Relaxed structures: R-3m PtCoO2(0001) on Cmc21 Al4CO4(110)

13 cells of PtCoO2(0001) on 2 of Al4CO4(110), with [7-5-20] along [1-10]; the film is strained by +3.2% and +1.0% in the plane and −0.6% along its normal. The learned potential PET-MAD placed the film on the substrate, for up to three pairs of terminations. DFT then relaxed up to 6 Å on each side of the interface, with the rest of the substrate held and the rest of the film rigid, and the same atoms of each slab alone.

The interface (64 Al, 16 C, 26 Co, 116 O and 26 Pt atoms), relaxed in r2SCAN+rVV10:
248
Lattice="-10.2521 0 0 -5.126 -9.0732 0 0 0 43.2" pbc="T T F"
O -9.778 -6.268 6.621
O -4.652 -6.268 6.621
Al -10.988 -7.149 7.444
Al -5.862 -7.149 7.444
Al -8.719 -5.441 7.645
Al -3.593 -5.441 7.645
O -10.612 -8.732 7.908
O -5.486 -8.732 7.908
C -12.26 -6.107 8.433
C -7.134 -6.107 8.433
O -9.672 -4.179 8.476
O -4.546 -4.179 8.476
O -7.185 -3.065 8.575
O -2.059 -3.065 8.575
Al -11.382 -4.448 9.049
Al -6.256 -4.448 9.049
Al -8.778 -2.738 9.022
Al -3.652 -2.738 9.022
Al -5.348 -0.024 9.584
Al -0.222 -0.024 9.584
Al -12.91 -7.204 9.873
Al -7.784 -7.204 9.873
O -12.122 -8.768 10.259
O -6.996 -8.768 10.259
O -9.516 -7.676 10.281
O -4.39 -7.676 10.281
C -9.52 -1.584 10.289
C -4.394 -1.584 10.289
O -11.156 -4.259 10.842
O -6.03 -4.259 10.842
Al -8.077 -0.731 11.258
Al -2.951 -0.731 11.258
O -12.916 -6.348 11.448
O -7.79 -6.348 11.448
Al -10.602 -2.643 11.431
Al -5.476 -2.643 11.431
Al -9.272 -7.18 12.031
Al -4.146 -7.18 12.031
O -6.955 -1.83 12.024
O -1.829 -1.83 12.024
Al -11.774 -5.276 12.215
Al -6.648 -5.276 12.215
O -13.774 -8.774 12.641
O -8.648 -8.774 12.641
C -10.342 -6.13 13.193
C -5.216 -6.13 13.193
O -10.336 -3.131 13.197
O -5.21 -3.131 13.197
O -7.719 -4.238 13.268
O -2.593 -4.238 13.268
Al -6.938 -2.641 13.613
Al -1.812 -2.641 13.613
Al -9.399 -4.546 13.829
Al -4.273 -4.546 13.829
Al -8.539 -0.009 14.409
Al -3.413 -0.009 14.409
Al -10.999 -7.178 14.625
Al -5.873 -7.178 14.625
O -10.218 -8.774 14.97
O -5.092 -8.774 14.97
O -12.728 -7.668 15.041
O -7.602 -7.668 15.041
C -7.595 -1.593 15.045
C -2.469 -1.593 15.045
O -9.29 -4.238 15.597
O -4.163 -4.238 15.597
Al -6.161 -0.736 16.012
Al -1.035 -0.736 16.012
O -10.983 -6.365 16.217
O -5.857 -6.365 16.217
Al -8.676 -2.641 16.191
Al -3.55 -2.641 16.191
Al -12.466 -7.178 16.799
Al -7.34 -7.178 16.799
O -10.159 -1.828 16.773
O -5.033 -1.828 16.773
Al -9.855 -5.273 16.978
Al -4.729 -5.273 16.978
O -11.852 -8.774 17.394
O -6.727 -8.774 17.394
C -13.547 -6.13 17.945
C -8.421 -6.13 17.945
O -8.414 -3.131 17.95
O -3.288 -3.131 17.95
O -10.924 -4.238 18.02
O -5.798 -4.238 18.02
Al -10.142 -2.641 18.366
Al -5.016 -2.641 18.366
Al -12.603 -4.546 18.581
Al -7.477 -4.546 18.581
Al -6.617 -0.009 19.161
Al -1.491 -0.009 19.161
Al -14.204 -7.178 19.377
Al -9.078 -7.178 19.377
O -13.423 -8.774 19.723
O -8.297 -8.774 19.723
O -10.806 -7.668 19.793
O -5.68 -7.668 19.793
C -10.8 -1.593 19.797
C -5.674 -1.593 19.797
O -12.489 -4.223 20.325
O -7.374 -4.215 20.341
Al -9.325 -0.765 20.783
Al -4.224 -0.736 20.849
O -3.985 -6.297 20.924
O -9.127 -6.313 20.977
Al -6.763 -2.625 20.98
Al -1.625 -2.637 20.957
Al -10.632 -7.177 21.516
Al -5.437 -7.16 21.521
Al -13.058 -5.264 21.679
Al -7.9 -5.277 21.711
O -8.189 -1.769 21.7
O -3.055 -1.789 21.669
O -14.967 -8.709 22.076
O -9.969 -8.688 22.182
O -11.504 -3.263 22.609
C -11.754 -6.236 22.716
C -6.493 -6.137 22.707
O -8.908 -4.223 22.749
O -3.81 -4.207 22.709
O -6.41 -3.171 22.675
Al -10.584 -4.763 23.116
Al -5.473 -4.617 23.215
Al -8.126 -2.652 23.315
Al -3 -2.697 23.259
Al -15.211 -9.034 23.777
O -6.68 -8.754 23.851
Al -9.907 -8.606 23.98
Al -7.11 -7.027 24.317
C -4.071 -1.232 24.429
Al -12.53 -6.75 24.46
C -9.41 -1.595 24.531
O -14.016 -7.95 24.651
O -8.86 -7.321 24.684
O -11.537 -8.336 24.783
O -6.94 -1.999 24.838
O -10.332 -4.693 24.862
O -5.156 -4.207 24.893
O -2.018 -2.684 24.874
Al -5.288 -2.479 25.026
Al -2.309 -0.81 24.973
Al -10.558 -2.991 25.061
Al -7.862 -0.447 25.143
Pt -6.199 -6.571 26.602
Pt -12.974 -5.824 26.694
Pt -8.745 -7.262 26.802
Pt -4.147 -1.066 26.805
Pt -14.204 -8.157 26.852
Pt -11.347 -8.103 26.888
Pt -10.458 -5.017 26.885
Pt -7.816 -4.485 26.903
Pt -4.979 -4.131 26.919
Pt -2.219 -2.991 26.937
Pt -9.571 -1.87 26.852
Pt -6.889 -1.883 26.958
Pt -1.455 -0.096 26.951
O -14.094 -8.531 28.843
O -8.562 -7.238 28.832
O -11.302 -7.946 28.864
O -5.78 -6.535 28.933
O -13.269 -5.814 28.933
O -10.512 -5.136 28.868
O -7.759 -4.439 28.918
O -4.973 -3.814 28.892
O -2.226 -3.051 28.91
O -9.723 -2.283 28.879
O -6.94 -1.679 28.908
O -4.192 -0.965 28.877
O -1.435 -0.245 29.042
Co -12.884 -7.43 29.832
Co -10.122 -6.76 29.811
Co -7.362 -6.071 29.83
Co -9.339 -3.958 29.825
Co -6.566 -3.289 29.847
Co -3.81 -2.584 29.836
Co -8.545 -1.162 29.83
Co -5.776 -0.483 29.832
Co -8.159 -8.858 29.855
Co -5.396 -8.125 29.884
Co -4.595 -5.383 29.869
Co -12.095 -4.675 29.851
Co -11.294 -1.859 29.879
O -9.752 -8.374 30.772
O -6.995 -7.673 30.8
O -4.19 -6.977 30.801
O -11.692 -6.293 30.782
O -8.963 -5.587 30.77
O -6.199 -4.905 30.792
O -3.415 -4.19 30.795
O -10.901 -3.499 30.783
O -8.157 -2.783 30.779
O -5.389 -2.11 30.782
O -2.651 -1.409 30.799
O -10.102 -0.697 30.798
O -7.364 -0.003 30.769
Pt -9.732 -8.379 32.787
Pt -6.972 -7.681 32.787
Pt -4.212 -6.984 32.787
Pt -11.704 -6.286 32.787
Pt -8.943 -5.588 32.787
Pt -6.183 -4.89 32.787
Pt -3.423 -4.192 32.787
Pt -10.915 -3.494 32.787
Pt -8.155 -2.796 32.787
Pt -5.395 -2.098 32.787
Pt -2.635 -1.4 32.787
Pt -10.126 -0.702 32.787
Pt -7.366 -0.004 32.787
O -9.733 -8.378 34.759
O -6.973 -7.68 34.759
O -4.213 -6.982 34.759
O -11.705 -6.284 34.759
O -8.945 -5.586 34.759
O -6.185 -4.888 34.759
O -3.425 -4.19 34.759
O -10.916 -3.492 34.759
O -8.156 -2.795 34.759
O -5.396 -2.096 34.759
O -2.636 -1.399 34.759
O -10.128 -0.701 34.759
O -7.368 -0.003 34.759
Co -14.077 -8.603 35.732
Co -11.317 -7.905 35.732
Co -8.556 -7.207 35.732
Co -5.796 -6.509 35.732
Co -13.288 -5.811 35.732
Co -10.528 -5.114 35.732
Co -7.768 -4.416 35.732
Co -5.008 -3.718 35.732
Co -2.248 -3.02 35.732
Co -9.739 -2.322 35.732
Co -6.979 -1.624 35.732
Co -4.219 -0.926 35.732
Co -1.459 -0.228 35.732
O -8.166 -8.832 36.58
O -5.406 -8.134 36.58
O -12.898 -7.436 36.58
O -10.137 -6.738 36.58
O -7.377 -6.04 36.58
O -4.617 -5.343 36.58
O -12.109 -4.645 36.58
O -9.349 -3.947 36.58
O -6.589 -3.249 36.58
O -3.829 -2.551 36.58
O -1.068 -1.853 36.58
O -8.56 -1.155 36.58
O -5.8 -0.457 36.58

The strained slab of R-3m PtCoO2(0001) alone (26 Co, 52 O and 26 Pt atoms), relaxed in r2SCAN+rVV10:
104
Lattice="-10.2521 0 0 -5.126 -9.0732 0 0 0 23.04" pbc="T T F"
Pt -14.046 -8.587 6.685
Pt -11.286 -7.89 6.686
Pt -8.526 -7.191 6.686
Pt -5.766 -6.493 6.686
Pt -13.258 -5.796 6.686
Pt -10.497 -5.098 6.686
Pt -7.737 -4.399 6.686
Pt -4.977 -3.703 6.686
Pt -2.217 -3.004 6.686
Pt -9.709 -2.305 6.686
Pt -6.949 -1.608 6.686
Pt -4.189 -0.911 6.686
Pt -1.428 -0.211 6.686
O -14.026 -8.601 8.703
O -11.266 -7.903 8.703
O -8.506 -7.205 8.703
O -5.746 -6.507 8.703
O -13.238 -5.809 8.703
O -10.477 -5.111 8.703
O -7.717 -4.413 8.703
O -4.957 -3.716 8.703
O -2.197 -3.018 8.703
O -9.689 -2.32 8.703
O -6.929 -1.622 8.703
O -4.168 -0.924 8.703
O -1.408 -0.226 8.703
Co -8.117 -8.828 9.645
Co -5.357 -8.13 9.645
Co -12.849 -7.432 9.645
Co -10.088 -6.734 9.645
Co -7.328 -6.036 9.645
Co -4.568 -5.338 9.645
Co -12.06 -4.64 9.645
Co -9.3 -3.942 9.645
Co -6.54 -3.244 9.645
Co -3.78 -2.546 9.645
Co -11.271 -1.848 9.645
Co -8.511 -1.15 9.645
Co -5.751 -0.452 9.645
O -12.46 -9.054 10.592
O -9.7 -8.356 10.592
O -6.939 -7.658 10.592
O -4.179 -6.96 10.592
O -11.671 -6.262 10.592
O -8.911 -5.564 10.592
O -6.151 -4.867 10.592
O -3.391 -4.168 10.592
O -10.883 -3.471 10.592
O -8.122 -2.773 10.592
O -5.362 -2.075 10.592
O -2.602 -1.377 10.592
O -10.094 -0.679 10.592
Pt -12.46 -9.054 12.592
Pt -9.7 -8.356 12.592
Pt -6.94 -7.658 12.592
Pt -4.18 -6.96 12.592
Pt -11.672 -6.262 12.592
Pt -8.912 -5.564 12.592
Pt -6.152 -4.867 12.592
Pt -3.391 -4.169 12.592
Pt -10.883 -3.471 12.592
Pt -8.123 -2.773 12.592
Pt -5.363 -2.075 12.592
Pt -2.603 -1.377 12.592
Pt -10.095 -0.679 12.592
O -12.462 -9.053 14.563
O -9.702 -8.355 14.563
O -6.942 -7.657 14.563
O -4.182 -6.959 14.563
O -11.673 -6.261 14.563
O -8.913 -5.563 14.563
O -6.153 -4.865 14.563
O -3.393 -4.167 14.563
O -10.885 -3.469 14.563
O -8.125 -2.771 14.563
O -5.364 -2.073 14.563
O -2.604 -1.375 14.563
O -10.096 -0.677 14.563
Co -14.045 -8.58 15.537
Co -11.285 -7.882 15.537
Co -8.525 -7.184 15.537
Co -5.765 -6.486 15.537
Co -13.257 -5.788 15.537
Co -10.496 -5.09 15.537
Co -7.736 -4.392 15.537
Co -4.976 -3.694 15.537
Co -2.216 -2.997 15.537
Co -9.708 -2.299 15.537
Co -6.947 -1.601 15.537
Co -4.187 -0.903 15.537
Co -1.427 -0.205 15.537
O -8.134 -8.809 16.384
O -5.374 -8.111 16.384
O -12.866 -7.413 16.384
O -10.106 -6.715 16.384
O -7.346 -6.017 16.384
O -4.585 -5.319 16.384
O -12.077 -4.621 16.384
O -9.317 -3.923 16.384
O -6.557 -3.226 16.384
O -3.797 -2.528 16.384
O -1.037 -1.83 16.384
O -8.528 -1.132 16.384
O -5.768 -0.434 16.384

The interface (64 Al, 16 C, 26 Co, 116 O and 26 Pt atoms), relaxed in r2SCAN+rVV10:
248
Lattice="-10.2521 0 0 -5.126 -9.0732 0 0 0 44.8" pbc="T T F"
O -9.778 -6.268 7.21
O -4.652 -6.268 7.21
Al -10.988 -7.149 8.033
Al -5.862 -7.149 8.033
Al -8.719 -5.441 8.234
Al -3.593 -5.441 8.234
O -10.612 -8.732 8.497
O -5.486 -8.732 8.497
C -12.26 -6.107 9.022
C -7.134 -6.107 9.022
O -9.672 -4.179 9.065
O -4.546 -4.179 9.065
O -7.185 -3.065 9.164
O -2.059 -3.065 9.164
Al -11.382 -4.448 9.638
Al -6.256 -4.448 9.638
Al -8.778 -2.738 9.611
Al -3.652 -2.738 9.611
Al -5.348 -0.024 10.173
Al -0.222 -0.024 10.173
Al -12.91 -7.204 10.462
Al -7.784 -7.204 10.462
O -12.122 -8.768 10.848
O -6.996 -8.768 10.848
O -9.516 -7.676 10.87
O -4.39 -7.676 10.87
C -9.52 -1.584 10.877
C -4.394 -1.584 10.877
O -11.156 -4.259 11.431
O -6.03 -4.259 11.431
Al -8.077 -0.731 11.847
Al -2.951 -0.731 11.847
O -12.916 -6.348 12.037
O -7.79 -6.348 12.037
Al -10.602 -2.643 12.02
Al -5.476 -2.643 12.02
Al -9.272 -7.18 12.62
Al -4.146 -7.18 12.62
O -6.955 -1.83 12.613
O -1.829 -1.83 12.613
Al -11.774 -5.276 12.804
Al -6.648 -5.276 12.804
O -13.774 -8.774 13.23
O -8.648 -8.774 13.23
C -10.342 -6.13 13.782
C -5.216 -6.13 13.782
O -10.336 -3.131 13.786
O -5.21 -3.131 13.786
O -7.719 -4.238 13.857
O -2.593 -4.238 13.857
Al -6.938 -2.641 14.202
Al -1.812 -2.641 14.202
Al -9.399 -4.546 14.418
Al -4.273 -4.546 14.418
Al -8.539 -0.009 14.998
Al -3.413 -0.009 14.998
Al -10.999 -7.178 15.213
Al -5.873 -7.178 15.213
O -10.218 -8.774 15.559
O -5.092 -8.774 15.559
O -12.728 -7.668 15.63
O -7.602 -7.668 15.63
C -7.595 -1.593 15.634
C -2.469 -1.593 15.634
O -9.29 -4.238 16.185
O -4.163 -4.238 16.185
Al -6.161 -0.736 16.601
Al -1.035 -0.736 16.601
O -10.983 -6.365 16.806
O -5.857 -6.365 16.806
Al -8.676 -2.641 16.78
Al -3.55 -2.641 16.78
Al -12.466 -7.178 17.388
Al -7.34 -7.178 17.388
O -10.159 -1.828 17.362
O -5.033 -1.828 17.362
Al -9.855 -5.273 17.567
Al -4.729 -5.273 17.567
O -11.852 -8.774 17.983
O -6.727 -8.774 17.983
C -13.547 -6.13 18.534
C -8.421 -6.13 18.534
O -8.414 -3.131 18.538
O -3.288 -3.131 18.538
O -10.924 -4.238 18.609
O -5.798 -4.238 18.609
Al -10.142 -2.641 18.954
Al -5.016 -2.641 18.954
Al -12.603 -4.546 19.17
Al -7.477 -4.546 19.17
Al -6.617 -0.009 19.75
Al -1.491 -0.009 19.75
Al -14.204 -7.178 19.966
Al -9.078 -7.178 19.966
O -13.423 -8.774 20.311
O -8.297 -8.774 20.311
O -10.806 -7.668 20.382
O -5.68 -7.668 20.382
C -10.8 -1.593 20.386
C -5.674 -1.593 20.386
O -7.487 -4.154 20.903
O -12.551 -4.206 20.956
Al -4.272 -0.727 21.348
O -9.043 -6.336 21.547
Al -6.806 -2.585 21.476
Al -9.393 -0.738 21.461
O -3.949 -6.432 21.623
Al -1.69 -2.597 21.561
Al -10.573 -7.118 22.089
Al -5.468 -7.239 22.162
O -3.163 -1.79 22.17
Al -7.952 -5.186 22.299
O -8.169 -1.683 22.344
Al -13.06 -5.3 22.36
O -10.081 -8.77 22.659
O -5.132 -8.9 22.839
O -6.312 -3.196 23.056
C -11.523 -5.989 23.215
C -6.557 -6.138 23.254
O -3.817 -4.249 23.43
O -11.622 -2.946 23.374
O -8.868 -4.051 23.45
Al -10.622 -4.365 23.784
Al -7.802 -2.633 23.848
Al -3.186 -2.581 23.796
Al -5.519 -4.608 23.886
Al -9.966 -9.03 24.402
Al -7.522 -7.109 24.523
Al -0.188 -0.013 24.682
O -9.213 -7.36 24.783
Al -10.953 -6.654 24.93
O -6.943 -8.621 25.167
O -14.095 -8.48 25.21
C -4.067 -1.516 25.161
O -11.378 -8.333 25.272
O -7.243 -1.784 25.29
O -10.461 -5.041 25.449
O -5.889 -4.146 25.475
O -9.954 -2.642 25.819
Al -5.589 -2.534 25.931
Al -7.616 -0.134 25.899
C -10.358 -1.51 26.181
Al -3.025 -0.429 26.431
Al -9.746 -4.294 26.809
O -10.43 -1.293 27.532
O -9.957 -8.837 27.75
O -7.404 -8.249 27.707
O -5.695 -2.498 27.747
O -7.668 -0.392 27.686
O -4.534 -7.391 27.796
O -11.996 -6.699 27.796
O -9.282 -5.881 27.772
O -6.526 -5.35 27.846
O -3.739 -4.625 27.805
O -8.509 -3.364 27.792
O -2.914 -1.722 27.775
O -11.176 -3.96 27.852
Co -14.379 -8.967 28.699
Co -11.61 -8.315 28.701
Co -8.88 -7.658 28.742
Co -6.095 -6.938 28.713
Co -13.61 -6.238 28.707
Co -5.314 -4.188 28.714
Co -2.586 -3.478 28.731
Co -7.294 -2.063 28.707
Co -10.873 -5.572 28.815
Co -8.038 -4.882 28.821
Co -10.045 -2.779 28.812
Co -4.529 -1.346 28.752
Co -1.772 -0.658 28.792
O -5.692 -8.577 29.668
O -13.206 -7.885 29.662
O -10.456 -7.194 29.693
O -7.694 -6.516 29.695
O -4.957 -5.787 29.675
O -12.459 -5.066 29.7
O -6.889 -3.651 29.689
O -4.135 -2.984 29.67
O -1.37 -2.268 29.698
O -8.863 -1.571 29.652
O -6.134 -0.906 29.656
O -3.346 -0.182 29.706
O -9.673 -4.373 29.756
Pt -5.705 -8.577 31.666
Pt -13.22 -7.89 31.66
Pt -10.466 -7.191 31.678
Pt -7.7 -6.493 31.676
Pt -4.956 -5.784 31.665
Pt -12.449 -5.07 31.678
Pt -9.677 -4.374 31.702
Pt -6.905 -3.665 31.672
Pt -4.136 -2.99 31.665
Pt -1.378 -2.279 31.68
Pt -8.869 -1.592 31.66
Pt -6.126 -0.909 31.66
Pt -3.351 -0.189 31.683
O -5.727 -8.574 33.667
O -13.219 -7.876 33.667
O -10.459 -7.178 33.667
O -7.699 -6.481 33.667
O -4.939 -5.783 33.667
O -12.431 -5.085 33.667
O -9.671 -4.387 33.667
O -6.91 -3.689 33.667
O -4.15 -2.991 33.667
O -1.39 -2.293 33.667
O -8.882 -1.595 33.667
O -6.122 -0.897 33.667
O -3.362 -0.199 33.667
Co -10.071 -8.801 34.607
Co -7.311 -8.103 34.607
Co -4.55 -7.405 34.607
Co -12.042 -6.707 34.607
Co -9.282 -6.009 34.607
Co -6.522 -5.311 34.607
Co -3.762 -4.613 34.607
Co -11.254 -3.915 34.607
Co -8.493 -3.217 34.607
Co -5.733 -2.519 34.607
Co -2.973 -1.821 34.607
Co -10.465 -1.123 34.607
Co -7.705 -0.425 34.607
O -14.415 -9.027 35.524
O -11.654 -8.33 35.524
O -8.894 -7.632 35.524
O -6.134 -6.934 35.524
O -13.626 -6.236 35.524
O -10.866 -5.538 35.524
O -8.106 -4.84 35.524
O -5.345 -4.142 35.524
O -2.585 -3.444 35.524
O -10.077 -2.746 35.524
O -7.317 -2.048 35.524
O -4.557 -1.35 35.524
O -1.797 -0.652 35.524
Pt -14.412 -9.017 37.595
Pt -11.651 -8.319 37.595
Pt -8.891 -7.621 37.595
Pt -6.131 -6.923 37.595
Pt -13.623 -6.225 37.595
Pt -10.863 -5.527 37.595
Pt -8.102 -4.83 37.595
Pt -5.342 -4.132 37.595
Pt -2.582 -3.434 37.595
Pt -10.074 -2.736 37.595
Pt -7.314 -2.038 37.595
Pt -4.554 -1.34 37.595
Pt -1.794 -0.642 37.595

The strained slab of R-3m PtCoO2(0001) alone (26 Co, 52 O and 26 Pt atoms), relaxed in r2SCAN+rVV10:
104
Lattice="-10.2521 0 0 -5.126 -9.0732 0 0 0 23.04" pbc="T T F"
O -10.45 -8.787 6.642
O -7.69 -8.089 6.642
O -4.929 -7.391 6.642
O -12.421 -6.693 6.642
O -9.661 -5.995 6.641
O -6.901 -5.298 6.642
O -4.141 -4.599 6.642
O -11.633 -3.902 6.641
O -8.873 -3.204 6.642
O -6.112 -2.506 6.641
O -3.352 -1.808 6.642
O -10.844 -1.11 6.642
O -8.084 -0.412 6.641
Co -14.79 -9.016 7.502
Co -12.03 -8.318 7.502
Co -9.27 -7.62 7.502
Co -6.51 -6.922 7.502
Co -3.75 -6.224 7.502
Co -11.242 -5.527 7.502
Co -8.482 -4.829 7.502
Co -5.721 -4.13 7.502
Co -2.961 -3.433 7.502
Co -10.453 -2.735 7.502
Co -7.693 -2.037 7.502
Co -4.933 -1.339 7.502
Co -2.172 -0.641 7.502
O -6.122 -8.543 8.478
O -13.614 -7.845 8.477
O -10.854 -7.147 8.478
O -8.094 -6.45 8.477
O -5.334 -5.751 8.477
O -12.826 -5.054 8.478
O -10.066 -4.356 8.478
O -7.306 -3.658 8.478
O -4.545 -2.96 8.478
O -1.785 -2.262 8.478
O -9.277 -1.564 8.478
O -6.517 -0.866 8.478
O -3.757 -0.168 8.477
Pt -6.12 -8.546 10.455
Pt -13.612 -7.848 10.455
Pt -10.851 -7.151 10.455
Pt -8.091 -6.453 10.455
Pt -5.331 -5.755 10.455
Pt -12.823 -5.057 10.455
Pt -10.063 -4.359 10.455
Pt -7.303 -3.661 10.455
Pt -4.543 -2.963 10.455
Pt -1.782 -2.265 10.455
Pt -9.274 -1.567 10.455
Pt -6.514 -0.869 10.455
Pt -3.754 -0.171 10.455
O -6.119 -8.547 12.455
O -13.611 -7.849 12.455
O -10.851 -7.151 12.455
O -8.091 -6.453 12.455
O -5.331 -5.755 12.455
O -12.823 -5.057 12.455
O -10.062 -4.359 12.455
O -7.302 -3.661 12.455
O -4.542 -2.963 12.455
O -1.782 -2.266 12.455
O -9.274 -1.568 12.455
O -6.514 -0.87 12.455
O -3.753 -0.172 12.455
Co -10.463 -8.773 13.395
Co -7.702 -8.075 13.395
Co -4.942 -7.378 13.395
Co -12.434 -6.679 13.395
Co -9.674 -5.982 13.395
Co -6.914 -5.284 13.395
Co -4.154 -4.586 13.395
Co -11.646 -3.888 13.395
Co -8.886 -3.19 13.395
Co -6.125 -2.492 13.395
Co -3.365 -1.794 13.395
Co -10.857 -1.096 13.395
Co -8.097 -0.398 13.395
O -14.806 -9 14.312
O -12.046 -8.302 14.312
O -9.286 -7.604 14.312
O -6.526 -6.906 14.312
O -3.766 -6.208 14.312
O -11.258 -5.51 14.312
O -8.498 -4.812 14.312
O -5.737 -4.115 14.312
O -2.977 -3.417 14.312
O -10.469 -2.719 14.312
O -7.709 -2.021 14.312
O -4.949 -1.323 14.312
O -2.189 -0.625 14.312
Pt -14.803 -8.99 16.383
Pt -12.043 -8.292 16.383
Pt -9.283 -7.594 16.383
Pt -6.523 -6.896 16.383
Pt -3.763 -6.198 16.383
Pt -11.255 -5.5 16.383
Pt -8.495 -4.802 16.383
Pt -5.734 -4.104 16.383
Pt -2.974 -3.406 16.383
Pt -10.466 -2.708 16.383
Pt -7.706 -2.01 16.383
Pt -4.946 -1.312 16.383
Pt -2.186 -0.615 16.383
